Relaxed surfaces of InZr3F13 (P-3m1)

Miller indices refer to the conventional cell with roughly a = 7.7 Å, c = 9.2 Å. A slab's termination, or an adsorbate's site, needn't be the most stable one. Unless it was free, the lattice is the bulk crystal's, which may come from another functional.

A (0001) slab (52 F, 4 In and 12 Zr atoms), relaxed in r2SCAN+rVV10:
68
Lattice="7.7443 0 0 -3.8721 6.7067 0 0 0 35.2224" pbc="T T F"
In 3.872 2.236 7.662
F 2.311 1.334 9.213
F 5.433 1.334 9.213
F 3.872 4.038 9.213
F 0 1.458 10.745
F -2.61 5.978 10.745
F 2.61 5.978 10.745
F 3.872 0.176 10.8
F 2.088 3.265 10.8
F 5.656 3.265 10.8
Zr 2.044 1.18 11.187
Zr 5.7 1.18 11.187
Zr 3.872 4.347 11.187
F 3.872 2.236 11.985
F 2.434 0.001 12.894
F 5.31 0.001 12.894
F 1.218 2.107 12.894
F 6.526 2.107 12.894
F 2.656 4.598 12.894
F 5.088 4.598 12.894
F 0 4.471 13.844
Zr 0 2.358 14.606
Zr -1.83 5.528 14.606
Zr 1.83 5.528 14.606
F 1.269 0.733 15.042
F 6.475 0.733 15.042
F -1.808 3.427 14.986
F 1.808 3.427 14.986
F 3.872 5.241 15.042
F 0 6.559 14.986
F 0 2.632 16.553
F -1.593 5.391 16.553
F 1.593 5.391 16.553
In 3.872 2.236 16.913
In 0 4.471 18.309
F 2.279 1.316 18.67
F 5.465 1.316 18.67
F 3.872 4.075 18.67
F 3.872 0.148 20.237
F 0 1.465 20.18
F 2.064 3.28 20.237
F 5.68 3.28 20.237
F -2.603 5.974 20.18
F 2.603 5.974 20.18
Zr 2.042 1.179 20.616
Zr 5.702 1.179 20.616
Zr 3.872 4.349 20.616
F 3.872 2.236 21.379
F -1.216 2.108 22.329
F 1.216 2.108 22.329
F -2.654 4.6 22.329
F 2.654 4.6 22.329
F -1.438 6.706 22.329
F 1.438 6.706 22.329
F 0 4.471 23.237
Zr 0 2.36 24.035
Zr -1.828 5.527 24.035
Zr 1.828 5.527 24.035
F -1.784 3.441 24.422
F 1.784 3.441 24.422
F 0 6.531 24.422
F 1.262 0.729 24.478
F 6.482 0.729 24.478
F 3.872 5.249 24.478
F 0 2.669 26.009
F -1.561 5.372 26.009
F 1.561 5.372 26.009
In 0 4.471 27.56

A (10-10) slab (52 F, 4 In and 12 Zr atoms), relaxed in r2SCAN+rVV10:
68
Lattice="7.7443 0 0 0 9.4091 0 0 0 28.5637" pbc="T T F"
F 3.883 0.997 6.661
F 2.461 2.983 7.93
F 5.305 2.983 7.93
Zr 3.882 1.739 8.398
In 0.003 3.907 8.629
F 2.501 9.386 8.69
F 5.264 9.386 8.69
F 1.599 6.152 8.82
F 6.165 6.15 8.821
F 0.01 8.411 8.765
F 3.882 7.472 9.517
Zr 1.79 7.821 9.774
Zr 5.975 7.821 9.775
F 2.656 2.012 10.276
F 5.109 2.013 10.275
F 0.01 7.1 10.772
F 1.324 0.02 10.999
F 6.44 0.02 10.999
F 0.01 2.193 11.104
F 2.572 7.243 11.632
F 5.193 7.243 11.632
Zr 1.853 1.755 12.124
Zr 5.911 1.755 12.124
F 1.644 3.707 12.273
F 6.121 3.707 12.272
F 3.882 2.216 12.514
F 2.673 0.009 13.009
F 5.092 0.009 13.01
F 0.01 0.999 13.189
In 0.01 5.447 13.291
Zr 3.882 7.702 13.262
F 3.882 5.751 13.482
F 1.814 2.108 14.251
F 5.951 2.108 14.251
F 2.078 7.314 14.311
F 5.686 7.314 14.311
F 0.011 3.671 15.08
Zr 0.01 1.719 15.3
In 3.882 3.974 15.27
F 3.882 8.423 15.373
F 1.22 0.004 15.553
F 6.545 0.004 15.552
F 0.01 7.206 16.048
F 2.249 5.715 16.289
F 5.516 5.715 16.29
Zr 2.039 7.667 16.438
Zr 5.725 7.667 16.438
F 1.321 2.179 16.93
F 6.444 2.179 16.93
F 3.882 7.228 17.458
F 2.568 9.402 17.563
F 5.197 9.402 17.563
F 3.882 2.321 17.79
F 1.237 7.409 18.287
F 6.528 7.409 18.286
Zr 2.103 1.601 18.787
Zr 5.662 1.601 18.787
F 0.01 1.95 19.045
F 2.293 3.271 19.742
F 5.472 3.27 19.742
F 3.883 1.01 19.797
F 1.392 0.036 19.872
F 6.373 0.036 19.872
In 3.882 5.515 19.931
Zr 0.01 7.683 20.164
F 1.432 6.438 20.631
F 6.332 6.44 20.632
F 0.011 8.424 21.901

A (20-21) slab (104 F, 8 In and 24 Zr atoms), relaxed in r2SCAN+rVV10 with the first 48 atoms held:
136
Lattice="7.7443 0 0 3.8721 19.9776 0 0 0 27.6955" pbc="T T F"
F 3.872 5.082 11.747
F 2.654 7.32 11.86
F 5.091 7.32 11.86
F 7.744 13.397 11.938
Zr 1.83 5.395 12.163
Zr 5.914 5.395 12.163
Zr 3.872 9.015 12.201
Zr 7.744 15.322 12.335
Zr 5.702 18.942 12.374
Zr 9.786 18.942 12.374
F 3.872 10.941 12.598
F 6.526 17.018 12.677
F 8.963 17.018 12.677
F 7.744 19.256 12.79
F 7.744 4.691 13.004
In 7.744 11.132 13.086
F 3.872 17.864 13.111
F 1.594 0.753 13.156
F 6.15 0.753 13.156
F 5.938 14.604 13.216
F 9.55 14.604 13.216
F 2.603 4.344 13.817
F 5.141 4.344 13.817
F 1.435 6.612 13.848
F 6.309 6.612 13.848
F 2.603 8.879 13.878
F 5.141 8.879 13.878
F 6.15 12.47 14.539
F 9.338 12.47 14.539
F 5.678 18.597 14.479
F 9.81 18.597 14.479
In 7.744 2.091 14.61
F 7.744 15.337 14.584
F 7.744 8.532 14.692
F 3.872 13.945 14.905
F 5.091 16.183 15.019
F 10.398 16.183 15.019
F 3.872 2.282 15.097
Zr 5.914 14.258 15.321
Zr 9.574 14.258 15.321
Zr 3.872 17.878 15.36
Zr 3.872 4.208 15.494
Zr 1.83 7.828 15.533
Zr 5.914 7.828 15.533
F 2.654 5.903 15.836
F 5.091 5.903 15.836
F 3.872 19.804 15.757
F 3.872 8.141 15.949
F 3.863 0.216 7.034
F 7.745 6.673 7.297
F 6.356 10.187 7.449
F 9.134 10.183 7.449
F 5.54 15.429 7.555
F 9.948 15.429 7.554
F 3.873 10.48 8.247
F 3.872 17.513 8.344
F 6.357 18.469 8.54
F 9.13 18.47 8.538
In 3.89 3.75 8.74
F 7.742 4.493 8.829
F 7.744 16.427 8.795
Zr 3.872 0.115 8.922
F 2.606 1.704 8.902
F 5.154 1.691 8.887
Zr 5.644 16.57 9.045
Zr 9.843 16.57 9.045
Zr 7.745 6.451 9.164
Zr 2.027 10.1 9.215
Zr 5.719 10.101 9.215
F 6.421 8.1 9.254
F 9.07 8.099 9.254
F 7.745 10.454 9.73
F 3.872 15.566 9.743
In 7.753 2.155 9.933
F 2.327 11.911 9.893
F 5.419 11.912 9.894
F 1.815 5.755 10.035
F 5.929 5.758 10.035
F 3.873 8.971 10.001
F 6.426 15.417 10.649
F 9.062 15.417 10.648
F 6.489 19.863 10.682
F 8.999 19.863 10.683
F 5.211 17.707 10.752
F 10.276 17.708 10.75
F 6.103 3.611 11.349
F 1.64 3.609 11.352
F 2.041 9.707 11.36
F 5.704 9.707 11.36
F 7.745 6.485 11.459
In 3.872 13.203 11.5
F 3.872 19.683 11.549
F 7.744 13.518 16.146
In 3.872 0.02 16.195
F 7.744 6.738 16.237
F 2.04 3.516 16.335
F 5.704 3.516 16.335
F 6.105 9.614 16.343
F 9.385 9.612 16.346
F 6.405 15.493 16.944
F 9.085 15.493 16.945
F 2.618 13.337 17.012
F 5.128 13.338 17.013
F 5.19 17.783 17.047
F 10.298 17.783 17.047
F 3.872 4.252 17.695
F 1.815 7.465 17.661
F 5.929 7.468 17.661
F 2.325 1.312 17.802
F 5.417 1.312 17.802
In 7.736 11.069 17.762
F 7.743 2.769 17.966
F 7.745 17.634 17.952
F 1.323 5.123 18.442
F 6.419 5.124 18.441
Zr 2.025 3.122 18.48
Zr 5.718 3.123 18.48
Zr 7.743 6.772 18.531
Zr 5.972 16.631 18.65
Zr 9.517 16.631 18.651
F 2.591 11.532 18.808
F 5.138 11.519 18.794
Zr 3.872 13.108 18.774
F 7.746 8.73 18.866
F 3.872 16.774 18.901
In 3.854 9.473 18.956
F 5.259 14.732 19.155
F 10.23 14.731 19.158
F 3.871 2.743 19.448
F 7.745 15.688 19.351
F 6.076 17.772 20.141
F 9.413 17.772 20.141
F 1.388 3.036 20.246
F 6.355 3.04 20.246
F 7.743 6.55 20.399
F 3.881 13.007 20.662
